Relaxed point defects in Ba2SiS4 (Pnma)

Each is one defect in a periodic cell, named by the atoms that it adds and removes. Nearby atoms may have rearranged, and its site needn't be the most stable one. Unless it was free, the lattice is the bulk crystal's, which may come from another functional.

K in place of one Ba atom (Ba15KS32Si8, charge -1), loosely relaxed in r2SCAN+rVV10:
56
Lattice="8.9237 -6.7584 0 8.9237 6.7584 0 0 0 12.0362" pbc="T T T"
Si 10.991 -5.07 0.921
Si 11.007 1.691 0.935
S 6.139 -1.726 1.033
S 15.066 -1.636 1.035
Ba 14.593 1.686 1.014
S 8.878 -5.072 1.134
K 5.656 1.688 1.089
S 8.921 1.687 1.215
S 11.754 -3.343 1.814
S 2.83 -0.034 1.824
S 11.845 -0.025 1.801
S 11.851 3.414 1.785
Ba 9.074 -1.653 2.048
Ba 9.071 5.023 2.046
Ba 13.599 -1.746 3.931
Ba 4.676 -1.643 3.933
S 16.293 -0.033 4.234
S 7.379 -3.338 4.255
S 7.397 -0.041 4.301
S 7.401 3.424 4.318
S 13.368 1.694 4.825
Ba 10.137 -5.073 4.855
S 10.652 -1.665 4.898
S 4.453 1.689 4.875
Ba 10.128 1.685 4.915
S 10.65 5.07 4.899
Si 6.551 1.688 5.135
Si 15.462 1.69 5.094
Si 2.371 -1.698 6.91
Si 11.294 -1.68 6.909
S 7.2 -5.082 7.104
S 7.203 1.681 7.148
S 4.466 -1.704 7.178
Ba 7.689 -1.679 7.172
S 13.389 -1.675 7.179
Ba 7.689 5.064 7.172
S 10.465 -3.419 7.742
S 1.545 0.03 7.766
S 10.456 0.03 7.79
S 10.453 3.341 7.769
Ba 4.26 1.692 8.08
Ba 13.177 1.69 8.056
Ba 8.764 -5.064 9.959
Ba 8.742 1.693 10.035
S 6.064 -0.017 10.148
S 6.047 -3.418 10.2
S 14.98 0.032 10.185
S 6.061 3.388 10.164
S 8.977 -1.697 10.856
S 8.977 5.07 10.853
Ba 12.247 -1.725 11.047
Ba 3.32 -1.649 11.038
S 2.776 1.681 10.956
S 11.708 1.674 10.964
Si 6.871 -1.7 11.083
Si 6.872 5.077 11.084

K in place of one Ba atom (Ba15KS32Si8, charge +1), loosely relaxed in r2SCAN+rVV10:
56
Lattice="8.9237 -6.7584 0 8.9237 6.7584 0 0 0 12.0362" pbc="T T T"
Si 10.952 -5.058 0.874
S 6.172 -1.68 0.978
S 15.087 -1.692 1.012
Si 11.151 1.689 0.97
S 8.828 -5.031 1.061
S 9.054 1.686 1.179
K 5.73 1.681 1.57
Ba 14.661 1.675 1.608
S 11.73 -3.36 1.809
S 2.768 -0.015 1.813
S 11.93 3.43 1.842
S 11.919 -0.047 1.86
Ba 9.122 -1.626 2.102
Ba 9.113 4.963 2.12
Ba 13.503 -1.825 3.986
Ba 4.569 -1.58 3.977
S 7.24 -3.38 4.158
S 7.324 -0.028 4.179
S 16.173 -0.027 4.159
S 7.331 3.372 4.238
Ba 10.055 -5.086 4.814
S 4.392 1.667 4.817
S 10.554 -1.71 4.905
Ba 10.1 1.659 4.886
S 13.283 1.67 4.869
S 10.546 5.089 4.908
Si 6.495 1.656 5.116
Si 15.37 1.672 5.116
Si 2.311 -1.672 6.912
Ba 7.717 -1.678 6.934
Si 11.248 -1.742 6.91
Ba 7.705 5.014 6.983
S 7.142 -5.089 7.095
S 7.136 1.619 7.12
S 13.335 -1.821 7.166
S 4.399 -1.612 7.16
S 10.334 -3.441 7.725
S 10.474 0.022 7.735
S 10.446 3.309 7.702
S 1.409 0.007 7.776
Ba 4.111 1.657 7.986
Ba 13.135 1.693 8.063
S 6.171 -2.67 9.768
S 15.097 -0.677 9.787
Ba 8.661 -5.054 9.909
Ba 9.05 1.684 9.972
S 6.131 2.938 10.215
S 6.042 0.671 10.471
S 9.118 -1.436 10.942
S 2.638 1.713 10.887
S 12.013 1.684 11.039
S 9.107 4.842 10.983
Ba 12.327 -1.787 11.119
Ba 3.381 -1.57 11.123
Si 7.066 -1.425 11.161
Si 7.049 4.818 11.193
